Relaxed point defects in MgZn2Te3 (Cc)

Each is one defect in a periodic cell, named by the atoms that it adds and removes. Nearby atoms may have rearranged, and its site needn't be the most stable one. Unless it was free, the lattice is the bulk crystal's, which may come from another functional.

Ir in place of one Mg atom (IrMg7Te24Zn16, charge +1), loosely relaxed in r2SCAN+rVV10:
48
Lattice="-6.297 6.5934 7.1425 -6.297 -6.5934 7.1425 8.8901 6.5934 7.1543" pbc="T T T"
Mg -1.221 -1.121 3.518
Te -2.488 1.188 4.363
Te 1.25 3.222 4.523
Zn -2.596 -3.33 7.118
Zn -6.234 -0.945 7.098
Mg -2.352 1.127 7.148
Zn -6.23 3.097 7.091
Zn -2.598 5.49 7.1
Zn 1.289 3.308 7.196
Zn 5.165 5.482 7.16
Te -0.067 5.459 7.944
Te -3.755 -1.126 7.953
Te -3.774 3.334 8.051
Te 3.798 3.404 8.143
Te 0.252 1.07 8.171
Zn -7.492 -3.269 10.681
Mg -3.737 -1.114 10.714
Zn -7.545 1.09 10.709
Zn -3.745 3.326 10.711
Mg 0.034 5.492 10.7
Zn -3.859 7.683 10.693
Zn 3.899 7.692 10.686
Zn 0.044 1.088 10.829
Zn 3.82 3.358 10.827
Te -5.039 1.187 11.523
Te -1.336 7.777 11.475
Te -8.734 -1.101 11.587
Te -8.848 3.209 11.605
Te -1.249 3.224 11.644
Te 2.652 5.567 11.625
Te 2.519 9.743 11.606
Te -1.122 -1.117 11.663
Te -4.938 5.484 11.653
Te 2.546 1.215 11.853
Mg -4.962 1.123 14.281
Zn -1.125 3.243 14.285
Zn -4.988 5.433 14.312
Mg -1.291 7.709 14.256
Ir 2.402 1.119 14.448
Te 1.499 11.932 14.983
Te -10.265 1.088 15.102
Te 1.485 3.45 15.103
Te -2.31 1.073 15.193
Te -6.37 3.34 15.189
Te -2.468 5.361 15.168
Te 1.332 7.677 15.213
Zn -6.272 3.304 17.836
Mg -2.498 5.466 17.951

Ir in place of one Mg atom (IrMg7Te24Zn16, charge +3), loosely relaxed in r2SCAN+rVV10:
48
Lattice="-6.297 6.5934 7.1425 -6.297 -6.5934 7.1425 8.8901 6.5934 7.1543" pbc="T T T"
Mg -1.229 -1.067 3.606
Zn -1.214 3.263 3.652
Te -2.557 1.182 4.435
Te 1.251 3.211 4.517
Zn -2.502 5.413 7.041
Ir -6.228 -5.451 7.104
Zn -2.501 -3.261 7.06
Zn -6.237 -1.04 7.1
Zn -6.224 3.186 7.082
Mg -2.421 1.128 7.211
Zn 1.286 3.302 7.189
Zn 5.053 5.55 7.165
Te -0.035 5.451 7.946
Te 7.723 5.62 7.88
Te -3.778 -1.181 7.958
Te 0.224 1.078 8.131
Te -3.8 3.394 8.064
Te 3.807 3.404 8.114
Mg -3.746 -1.121 10.722
Zn -7.502 1.092 10.671
Zn -3.753 3.334 10.723
Mg 0.008 5.482 10.701
Zn -0.051 1.087 10.759
Zn 3.881 3.441 10.767
Zn -3.813 7.683 10.786
Zn 3.839 7.71 10.776
Te -8.706 -1.088 11.545
Te -5.026 1.191 11.509
Te -1.302 7.783 11.484
Te -8.829 3.195 11.564
Te 2.616 5.531 11.644
Te 2.478 9.798 11.628
Te -1.132 -1.101 11.683
Te 2.527 1.233 11.703
Te -1.26 3.214 11.655
Te -4.93 5.49 11.651
Mg -5.006 1.137 14.254
Zn -1.248 3.195 14.28
Zn -4.991 5.455 14.305
Mg -1.246 7.714 14.257
Te -10.117 1.087 15.139
Te -2.462 5.379 15.135
Te 1.402 3.188 15.158
Te -6.344 3.367 15.201
Te 1.378 7.677 15.193
Te -2.396 1.08 15.275
Zn -6.303 3.323 17.847
Mg -2.453 5.42 17.897

Ir in place of one Mg atom (IrMg7Te24Zn16, charge -1, atomic moments summing to 1.5 μB), loosely relaxed in r2SCAN+rVV10:
48
Lattice="-6.297 6.5934 7.1425 -6.297 -6.5934 7.1425 8.8901 6.5934 7.1543" pbc="T T T"
Mg -1.231 -1.126 3.509
Te -2.5 1.195 4.362
Te 1.24 3.209 4.495
Zn -6.283 -1.055 7.14
Mg -2.44 1.13 7.132
Zn -6.281 3.198 7.133
Zn 1.298 3.266 7.156
Zn 5.173 5.455 7.159
Zn -2.566 5.568 7.151
Te -3.763 -1.163 7.946
Te -0.018 5.433 7.951
Te 0.163 1.073 8.113
Te -3.782 3.376 8.05
Te 3.784 3.382 8.104
Zn -7.531 -3.232 10.642
Zn -3.792 7.689 10.632
Mg -3.739 -1.125 10.703
Zn -7.573 1.109 10.721
Zn -3.741 3.336 10.71
Mg 0.058 5.472 10.713
Zn 3.879 7.686 10.693
Zn 0.138 1.097 10.788
Zn 3.795 3.276 10.789
Te -5.043 1.185 11.526
Te -1.278 7.775 11.504
Te -8.739 -1.083 11.628
Te -1.125 -1.091 11.64
Te -8.86 3.223 11.627
Te -1.247 3.204 11.636
Te -4.931 5.505 11.645
Te 2.672 5.527 11.638
Te 2.548 9.776 11.624
Te 2.562 1.187 11.788
Mg -4.952 1.12 14.289
Zn -8.866 3.195 14.295
Zn -1.113 3.265 14.303
Zn -4.99 5.467 14.299
Mg -1.239 7.712 14.276
Ir 2.412 1.107 14.457
Te -10.203 1.088 15.135
Te -2.483 5.39 15.143
Te 1.395 11.955 15.052
Te -2.322 1.07 15.189
Te -6.329 3.354 15.195
Te 1.389 3.405 15.153
Te 1.375 7.672 15.219
Zn -6.241 3.326 17.854
Mg -2.491 5.519 17.921

Ir in place of one Mg atom (IrMg7Te24Zn16, charge -3), loosely relaxed in r2SCAN+rVV10:
48
Lattice="-6.297 6.5934 7.1425 -6.297 -6.5934 7.1425 8.8901 6.5934 7.1543" pbc="T T T"
Mg -1.269 -1.143 3.472
Te -2.531 1.189 4.349
Te 1.219 3.193 4.424
Mg -2.556 1.127 7.105
Zn 1.297 3.244 7.067
Ir -6.294 -5.497 7.168
Zn 5.201 5.442 7.157
Zn -2.523 5.613 7.207
Te -3.799 -1.207 7.933
Te 0.044 5.415 7.949
Te 7.676 5.537 7.908
Te 0.075 1.094 8.01
Te -3.82 3.41 8.043
Te 3.761 3.372 8.019
Zn -7.598 -3.198 10.57
Zn -3.705 7.688 10.602
Mg -3.733 -1.139 10.686
Zn -7.6 1.105 10.723
Zn 0.17 1.12 10.698
Zn 3.782 3.217 10.708
Zn -3.739 3.352 10.698
Mg 0.091 5.443 10.715
Zn 3.84 7.675 10.689
Te -5.046 1.181 11.519
Te -1.192 7.77 11.534
Te -1.117 -1.064 11.611
Te -8.884 3.211 11.648
Te -1.254 3.196 11.634
Te -4.949 5.524 11.61
Te 2.691 5.48 11.648
Te 2.578 9.809 11.646
Te -8.764 -1.069 11.672
Te 2.542 1.185 11.724
Mg -4.939 1.126 14.286
Zn -8.824 3.143 14.332
Zn -1.091 3.305 14.339
Zn 2.511 5.391 14.347
Zn -5.004 5.509 14.258
Mg -1.189 7.717 14.298
Zn 2.499 9.918 14.354
Te 1.385 3.198 15.131
Te -2.515 5.428 15.111
Te -10.174 1.081 15.152
Te -2.331 1.078 15.176
Te -6.273 3.377 15.206
Te 1.407 7.658 15.232
Zn -6.195 3.352 17.872
Mg -2.497 5.563 17.898

Ir in place of one Mg atom (IrMg7Te24Zn16, charge -2, atomic moments summing to 0.7 μB), loosely relaxed in r2SCAN+rVV10:
48
Lattice="-6.297 6.5934 7.1425 -6.297 -6.5934 7.1425 8.8901 6.5934 7.1543" pbc="T T T"
Mg -1.246 -1.119 3.456
Te -2.516 1.187 4.373
Te 1.22 3.188 4.456
Mg -2.514 1.126 7.14
Zn 1.291 3.227 7.114
Zn 5.147 5.41 7.182
Zn -2.493 5.566 7.166
Ir -6.302 -5.493 7.346
Te -3.787 -1.2 7.94
Te 0.047 5.412 7.948
Te 7.649 5.471 7.871
Te -3.806 3.408 8.044
Te 0.101 1.081 8.101
Te 3.744 3.338 8.103
Zn -7.569 -3.241 10.58
Zn -3.74 7.694 10.608
Mg -3.748 -1.138 10.693
Zn -7.591 1.106 10.706
Zn -3.747 3.352 10.699
Mg 0.072 5.456 10.714
Zn 3.862 7.685 10.698
Zn 0.154 1.113 10.797
Zn 3.777 3.233 10.797
Te -5.051 1.185 11.515
Te -1.235 7.776 11.519
Te -8.736 -1.091 11.631
Te -1.142 -1.083 11.639
Te -8.858 3.23 11.623
Te -1.269 3.212 11.649
Te -4.942 5.529 11.626
Te 2.556 9.794 11.639
Te 2.677 5.509 11.652
Te 2.542 1.184 11.852
Mg -4.936 1.125 14.283
Zn -8.798 3.193 14.302
Zn -1.145 3.306 14.338
Zn 2.548 5.445 14.331
Zn -4.997 5.515 14.284
Mg -1.208 7.714 14.289
Zn 2.547 9.877 14.33
Te -10.081 1.083 15.127
Te 1.347 3.283 15.109
Te -2.328 1.066 15.192
Te -6.273 3.378 15.195
Te -2.519 5.438 15.162
Te 1.397 7.667 15.214
Zn -6.225 3.349 17.858
Mg -2.501 5.554 17.947

Ir in place of one Mg atom (IrMg7Te24Zn16, atomic moments summing to 2.2 μB), loosely relaxed in r2SCAN+rVV10:
48
Lattice="-6.297 6.5934 7.1425 -6.297 -6.5934 7.1425 8.8901 6.5934 7.1543" pbc="T T T"
Mg -1.237 -1.104 3.556
Te -2.54 1.183 4.406
Te 1.241 3.203 4.498
Ir -6.271 -5.462 7.125
Zn -6.294 -1.117 7.149
Zn -2.527 5.502 7.115
Mg -2.469 1.128 7.168
Zn -6.299 3.271 7.15
Zn 1.299 3.263 7.156
Zn 5.134 5.514 7.172
Te 7.673 5.507 7.933
Te -3.782 -1.181 7.957
Te -0.015 5.417 7.957
Te 0.156 1.077 8.104
Te -3.805 3.388 8.064
Te 3.8 3.396 8.08
Zn -7.534 -3.285 10.697
Mg -3.744 -1.128 10.716
Zn -7.544 1.094 10.695
Zn -3.748 3.337 10.72
Zn 3.84 3.342 10.74
Mg 0.037 5.467 10.716
Zn -3.783 7.686 10.69
Zn 3.845 7.685 10.743
Zn 0.065 1.096 10.762
Te -5.039 1.184 11.527
Te -1.273 7.777 11.512
Te -8.722 -1.094 11.601
Te 2.564 1.195 11.632
Te -8.845 3.208 11.602
Te 2.523 9.79 11.648
Te -1.134 -1.085 11.661
Te -1.26 3.2 11.651
Te -4.932 5.504 11.651
Te 2.646 5.51 11.653
Mg -4.997 1.122 14.283
Zn -8.824 3.249 14.262
Zn -1.169 3.218 14.309
Zn -4.988 5.475 14.303
Mg -1.224 7.71 14.281
Te -2.471 5.383 15.129
Te -10.069 1.083 15.163
Te -2.389 1.073 15.236
Te 1.353 3.288 15.182
Te -6.329 3.372 15.208
Te 1.395 7.673 15.206
Zn -6.259 3.335 17.868
Mg -2.461 5.464 17.893

Ir in place of one Mg atom (IrMg7Te24Zn16, charge +2, atomic moments summing to 0.7 μB), loosely relaxed in r2SCAN+rVV10:
48
Lattice="-6.297 6.5934 7.1425 -6.297 -6.5934 7.1425 8.8901 6.5934 7.1543" pbc="T T T"
Mg -1.227 -1.103 3.561
Zn -1.212 3.304 3.594
Te -2.515 1.183 4.393
Te 1.244 3.222 4.522
Zn -2.539 -3.295 7.094
Zn -6.235 -1.004 7.111
Zn -6.237 3.152 7.102
Zn -2.553 5.456 7.079
Ir -6.316 -5.464 7.167
Mg -2.389 1.129 7.171
Zn 1.281 3.303 7.195
Zn 5.106 5.508 7.159
Te -0.051 5.453 7.948
Te -3.762 -1.153 7.958
Te 0.235 1.068 8.146
Te -3.788 3.362 8.06
Te 3.798 3.401 8.129
Mg -3.739 -1.115 10.72
Zn -7.521 1.093 10.692
Zn -3.747 3.327 10.716
Mg 0.023 5.485 10.704
Zn 3.875 7.7 10.733
Zn -0.014 1.079 10.788
Zn 3.85 3.406 10.794
Zn -3.844 7.68 10.763
Te -5.031 1.189 11.52
Te -1.322 7.773 11.486
Te -8.726 -1.089 11.574
Te -8.842 3.199 11.59
Te -1.252 3.215 11.643
Te 2.633 5.551 11.644
Te 2.495 9.762 11.627
Te -1.125 -1.117 11.671
Te 2.538 1.223 11.745
Te -4.938 5.479 11.653
Mg -4.978 1.125 14.27
Zn -1.186 3.216 14.273
Zn -4.991 5.438 14.308
Mg -1.271 7.705 14.264
Te 1.461 12.071 14.999
Te -10.164 1.093 15.143
Te 1.443 3.314 15.126
Te -2.346 1.073 15.234
Te -6.351 3.348 15.198
Te -2.467 5.36 15.152
Te 1.355 7.672 15.205
Zn -6.288 3.303 17.842
Mg -2.478 5.43 17.923

Ir in place of one Mg atom (IrMg7Te24Zn16, charge +3), relaxed in HSE06:
48
Lattice="-6.297 6.5934 7.1425 -6.297 -6.5934 7.1425 8.8901 6.5934 7.1543" pbc="T T T"
Mg -1.223 -1.055 3.613
Zn -1.217 3.25 3.659
Te -2.56 1.171 4.45
Te 1.25 3.229 4.515
Zn -2.501 5.4 7.029
Ir -6.222 -5.457 7.101
Zn -2.495 -3.239 7.051
Zn -6.228 -1.034 7.104
Zn -6.216 3.184 7.083
Mg -2.417 1.124 7.214
Zn 1.291 3.306 7.19
Zn 5.032 5.556 7.152
Te 7.735 5.657 7.877
Te -3.773 -1.17 7.974
Te -0.036 5.457 7.951
Te 0.221 1.081 8.137
Te -3.792 3.381 8.061
Te 3.819 3.391 8.108
Mg -3.745 -1.114 10.726
Zn -7.497 1.091 10.672
Zn -3.754 3.328 10.719
Mg 0.008 5.487 10.696
Zn -0.068 1.089 10.764
Zn 3.885 3.444 10.758
Zn -3.826 7.686 10.804
Zn 3.832 7.708 10.781
Te -8.713 -1.095 11.531
Te -5.021 1.182 11.52
Te -1.305 7.774 11.485
Te -8.82 3.21 11.554
Te -1.256 3.231 11.648
Te 2.605 5.526 11.646
Te 2.484 9.81 11.629
Te -1.137 -1.106 11.676
Te 2.533 1.22 11.734
Te -4.937 5.484 11.653
Mg -1.239 7.709 14.25
Mg -5.008 1.13 14.254
Zn -1.264 3.198 14.269
Zn -4.988 5.454 14.312
Te -10.147 1.091 15.126
Te 1.42 3.149 15.141
Te -2.454 5.389 15.144
Te -6.339 3.354 15.198
Te 1.37 7.678 15.193
Te -2.41 1.087 15.276
Zn -6.298 3.319 17.845
Mg -2.448 5.413 17.894

Ir in place of one Mg atom (IrMg7Te24Zn16, charge +2, atomic moments summing to 0.7 μB), relaxed in HSE06:
48
Lattice="-6.297 6.5934 7.1425 -6.297 -6.5934 7.1425 8.8901 6.5934 7.1543" pbc="T T T"
Mg -1.221 -1.092 3.559
Zn -1.21 3.291 3.596
Te -2.517 1.174 4.404
Te 1.248 3.234 4.518
Zn -2.54 -3.284 7.089
Zn -6.226 -0.999 7.106
Zn -6.229 3.152 7.094
Zn -2.55 5.446 7.07
Mg -2.387 1.125 7.172
Zn 1.287 3.306 7.193
Zn 5.099 5.512 7.158
Te -3.758 -1.145 7.97
Te -0.051 5.458 7.954
Te -3.781 3.352 8.054
Te 3.808 3.389 8.122
Te 0.227 1.074 8.152
Mg -3.74 -1.111 10.722
Zn -7.524 1.092 10.693
Zn -3.75 3.321 10.712
Mg 0.021 5.489 10.701
Zn 3.871 7.698 10.735
Zn -0.022 1.084 10.795
Zn 3.853 3.402 10.787
Zn -3.847 7.685 10.767
Te -5.033 1.179 11.528
Te -1.321 7.766 11.49
Te -8.73 -1.096 11.565
Te -8.836 3.215 11.583
Te -1.253 3.229 11.645
Te 2.626 5.544 11.637
Te 2.506 9.774 11.621
Te -1.133 -1.119 11.671
Te -4.943 5.479 11.653
Te 2.546 1.21 11.788
Mg -4.981 1.12 14.27
Ir 2.555 1.122 14.334
Zn -1.193 3.218 14.276
Zn -4.99 5.441 14.314
Mg -1.263 7.702 14.259
Te 1.476 12.08 14.997
Te -10.204 1.091 15.12
Te 1.464 3.302 15.113
Te -2.361 1.076 15.234
Te -6.35 3.338 15.195
Te -2.462 5.373 15.16
Te 1.351 7.674 15.203
Zn -6.282 3.301 17.844
Mg -2.471 5.43 17.922

Ir in place of one Mg atom (IrMg7Te24Zn16, charge +1), relaxed in HSE06:
48
Lattice="-6.297 6.5934 7.1425 -6.297 -6.5934 7.1425 8.8901 6.5934 7.1543" pbc="T T T"
Mg -1.212 -1.121 3.505
Te -2.477 1.177 4.364
Te 1.25 3.237 4.515
Zn -2.601 -3.329 7.113
Zn -6.215 -0.933 7.09
Mg -2.343 1.122 7.139
Zn -6.211 3.086 7.08
Zn -2.605 5.491 7.094
Zn 1.29 3.31 7.192
Zn 5.169 5.474 7.168
Te -0.071 5.464 7.948
Te -3.743 -1.118 7.961
Te -3.76 3.322 8.046
Te 3.799 3.392 8.148
Te 0.241 1.074 8.175
Zn -7.495 -3.269 10.668
Mg -3.734 -1.109 10.716
Zn -7.547 1.095 10.713
Zn -3.745 3.318 10.708
Mg 0.031 5.496 10.697
Zn -3.864 7.687 10.696
Zn 3.908 7.693 10.681
Zn 0.043 1.09 10.838
Zn 3.815 3.349 10.835
Te -5.039 1.178 11.533
Te -1.337 7.767 11.481
Te -8.74 -1.101 11.582
Te -8.846 3.226 11.599
Te -1.247 3.236 11.643
Te 2.646 5.568 11.616
Te 2.529 9.749 11.599
Te -1.127 -1.121 11.666
Te -4.943 5.48 11.651
Te 2.548 1.199 11.906
Mg -4.963 1.119 14.283
Zn -1.124 3.255 14.288
Zn -4.989 5.437 14.316
Mg -1.292 7.707 14.254
Ir 2.375 1.114 14.467
Te 1.52 11.932 14.973
Te -10.317 1.089 15.09
Te 1.505 3.448 15.083
Te -2.317 1.075 15.185
Te -6.372 3.332 15.186
Te -2.47 5.374 15.184
Te 1.326 7.679 15.21
Zn -6.271 3.298 17.838
Mg -2.495 5.471 17.961

Ir in place of one Mg atom (IrMg7Te24Zn16, atomic moments summing to 2.2 μB), loosely relaxed in HSE06:
48
Lattice="-6.297 6.5934 7.1425 -6.297 -6.5934 7.1425 8.8901 6.5934 7.1543" pbc="T T T"
Mg -1.234 -1.099 3.548
Te -2.537 1.177 4.41
Te 1.244 3.209 4.489
Ir -6.277 -5.474 7.125
Zn -2.53 5.509 7.124
Zn -6.3 -1.123 7.151
Mg -2.472 1.122 7.164
Zn 1.302 3.265 7.154
Zn 5.135 5.512 7.169
Te 7.678 5.523 7.933
Te -3.785 -1.18 7.961
Te -0.012 5.418 7.964
Te 0.139 1.079 8.102
Te -3.802 3.381 8.054
Te 3.807 3.388 8.08
Zn -7.535 -3.286 10.685
Mg -3.743 -1.126 10.714
Zn -7.551 1.095 10.7
Zn -3.748 3.335 10.715
Zn 3.839 3.325 10.745
Mg 0.04 5.468 10.718
Zn -3.778 7.688 10.686
Zn 3.842 7.686 10.742
Zn 0.067 1.098 10.765
Te -5.04 1.176 11.533
Te -1.268 7.766 11.527
Te -8.729 -1.101 11.611
Te -8.841 3.225 11.609
Te -1.256 3.211 11.647
Te -4.937 5.506 11.643
Te 2.529 9.804 11.641
Te -1.138 -1.086 11.655
Te 2.563 1.181 11.664
Te 2.647 5.501 11.651
Mg -4.996 1.118 14.286
Zn -8.824 3.246 14.271
Zn -1.162 3.231 14.307
Zn -4.987 5.48 14.301
Mg -1.218 7.706 14.284
Zn 2.587 9.877 14.301
Te -2.472 5.391 15.136
Te -10.104 1.087 15.156
Te -2.39 1.081 15.229
Te 1.371 3.263 15.168
Te -6.318 3.371 15.201
Te 1.396 7.678 15.204
Zn -6.261 3.33 17.864
Mg -2.461 5.474 17.895

Ir in place of one Mg atom (IrMg7Te24Zn16, charge -1, atomic moments summing to 1.5 μB), relaxed in HSE06:
48
Lattice="-6.297 6.5934 7.1425 -6.297 -6.5934 7.1425 8.8901 6.5934 7.1543" pbc="T T T"
Mg -1.229 -1.123 3.5
Te -2.499 1.188 4.368
Te 1.248 3.215 4.482
Zn -6.281 -1.056 7.135
Mg -2.445 1.126 7.129
Zn -6.281 3.204 7.124
Zn 1.298 3.267 7.148
Zn 5.178 5.456 7.163
Zn -2.57 5.58 7.164
Te -3.762 -1.166 7.949
Te -3.78 3.373 8.041
Te -0.014 5.432 7.956
Te 0.144 1.078 8.109
Te 3.785 3.379 8.096
Zn -7.529 -3.232 10.639
Zn -3.781 7.691 10.626
Mg -3.736 -1.124 10.702
Zn -7.576 1.107 10.725
Zn -3.738 3.333 10.704
Mg 0.058 5.474 10.712
Zn 3.878 7.683 10.692
Zn 0.141 1.096 10.789
Zn 3.794 3.26 10.784
Te -5.04 1.176 11.532
Te -1.27 7.765 11.521
Te -8.746 -1.088 11.64
Te -1.129 -1.092 11.641
Te -8.858 3.236 11.633
Te -1.242 3.212 11.637
Te -4.934 5.507 11.635
Te 2.67 5.516 11.631
Te 2.558 9.79 11.611
Te 2.556 1.18 11.813
Mg -4.955 1.115 14.29
Zn -8.866 3.186 14.305
Zn -1.106 3.272 14.307
Zn -4.99 5.475 14.296
Mg -1.237 7.71 14.28
Ir 2.394 1.1 14.46
Te -10.239 1.09 15.133
Te 1.406 3.393 15.149
Te 1.403 11.962 15.053
Te -2.331 1.075 15.184
Te -6.319 3.353 15.192
Te -2.483 5.395 15.151
Te 1.373 7.675 15.218
Zn -6.243 3.322 17.855
Mg -2.492 5.535 17.925

Ir in place of one Mg atom (IrMg7Te24Zn16, charge -2, atomic moments summing to 0.7 μB), loosely relaxed in HSE06:
48
Lattice="-6.297 6.5934 7.1425 -6.297 -6.5934 7.1425 8.8901 6.5934 7.1543" pbc="T T T"
Mg -1.245 -1.113 3.442
Te -2.52 1.181 4.377
Te 1.233 3.197 4.451
Mg -2.514 1.123 7.139
Zn 1.294 3.228 7.114
Zn 5.153 5.42 7.184
Zn -2.499 5.573 7.169
Ir -6.302 -5.498 7.358
Te -3.79 -1.198 7.94
Te 7.654 5.495 7.867
Te -3.802 3.404 8.035
Te 0.047 5.413 7.954
Te 0.089 1.085 8.107
Te 3.755 3.34 8.095
Zn -7.563 -3.246 10.575
Zn -3.743 7.692 10.594
Mg -3.745 -1.135 10.691
Zn -7.589 1.107 10.713
Zn -3.747 3.346 10.694
Mg 0.072 5.462 10.715
Zn 3.854 7.679 10.698
Zn 0.159 1.11 10.808
Zn 3.774 3.216 10.796
Te -5.044 1.176 11.526
Te -1.239 7.769 11.529
Te -8.741 -1.098 11.633
Te -1.146 -1.087 11.639
Te -8.855 3.244 11.622
Te -1.263 3.22 11.643
Te -4.947 5.526 11.616
Te 2.674 5.495 11.647
Te 2.566 9.806 11.635
Te 2.538 1.181 11.884
Mg -4.94 1.121 14.285
Zn -8.803 3.19 14.304
Zn -1.136 3.307 14.335
Zn 2.542 5.433 14.328
Zn -4.998 5.52 14.279
Mg -1.205 7.711 14.29
Zn 2.542 9.892 14.33
Te -10.105 1.085 15.117
Te 1.359 3.257 15.107
Te -2.338 1.075 15.189
Te -6.268 3.377 15.193
Te -2.515 5.438 15.165
Te 1.397 7.668 15.214
Zn -6.224 3.343 17.861
Mg -2.505 5.573 17.952

Ir in place of one Mg atom (IrMg7Te24Zn16, charge -3), relaxed in HSE06:
48
Lattice="-6.297 6.5934 7.1425 -6.297 -6.5934 7.1425 8.8901 6.5934 7.1543" pbc="T T T"
Mg -1.266 -1.134 3.456
Te -2.528 1.183 4.356
Te 1.222 3.202 4.42
Mg -2.554 1.124 7.105
Zn 1.299 3.25 7.067
Ir -6.29 -5.503 7.17
Zn 5.209 5.443 7.16
Zn -2.53 5.616 7.208
Te -3.796 -1.202 7.937
Te 7.684 5.562 7.904
Te 0.07 1.094 8.008
Te -3.816 3.405 8.037
Te 3.767 3.366 8.022
Te 0.045 5.42 7.955
Zn -7.597 -3.205 10.56
Zn -3.706 7.691 10.604
Mg -3.734 -1.138 10.684
Zn -7.6 1.107 10.724
Zn 0.176 1.12 10.7
Zn 3.779 3.205 10.716
Zn -3.74 3.346 10.693
Mg 0.092 5.446 10.715
Zn 3.841 7.674 10.693
Te -5.042 1.171 11.527
Te -1.188 7.765 11.54
Te -1.124 -1.062 11.609
Te -8.878 3.228 11.645
Te -1.251 3.204 11.629
Te -4.955 5.522 11.603
Te 2.684 5.476 11.648
Te 2.58 9.819 11.642
Te -8.769 -1.076 11.668
Te 2.538 1.181 11.754
Mg -4.94 1.123 14.287
Zn -8.834 3.139 14.333
Zn -1.086 3.304 14.335
Zn 2.509 5.381 14.349
Zn -5 5.508 14.256
Mg -1.187 7.713 14.298
Zn 2.497 9.931 14.356
Te 1.395 3.171 15.121
Te -2.508 5.43 15.119
Te -10.194 1.081 15.157
Te -2.339 1.078 15.175
Te -6.273 3.372 15.196
Te 1.404 7.659 15.226
Zn -6.199 3.353 17.865
Mg -2.503 5.578 17.905
